Relaxed structures from a DFT study of gaseous [CuF]2; name: copper monofluoride dimer

They can include metastable forms and fragments. An ion may have rearranged or come apart. Learned potentials proposed many of the starting structures.

The neutral form of (CuF)2 (2 Cu and 2 F atoms, singlet), relaxed in ωB97X-D3(BJ):
4
pbc="F F F"
Cu 0.912 0.099 1.492
F -0.144 1.427 0.593
Cu -0.357 -0.02 -0.574
F -0.411 -1.506 -1.511

The cation of (CuF)2 (2 Cu and 2 F atoms, charge +1, doublet), relaxed in ωB97X-D3(BJ):
4
pbc="F F F"
Cu 1.036 1.154 2.312
F 0.326 0.342 0.707
Cu -0.36 -0.403 -0.805
F -1.002 -1.094 -2.214

The anion of (CuF)2 (2 Cu and 2 F atoms, charge -1, doublet), relaxed in ωB97X-D3(BJ):
4
pbc="F F F"
Cu 1.818 -0.929 0.346
F 0.797 0.645 1.035
Cu -0.601 0.274 -0.143
F -2.013 0.011 -1.238
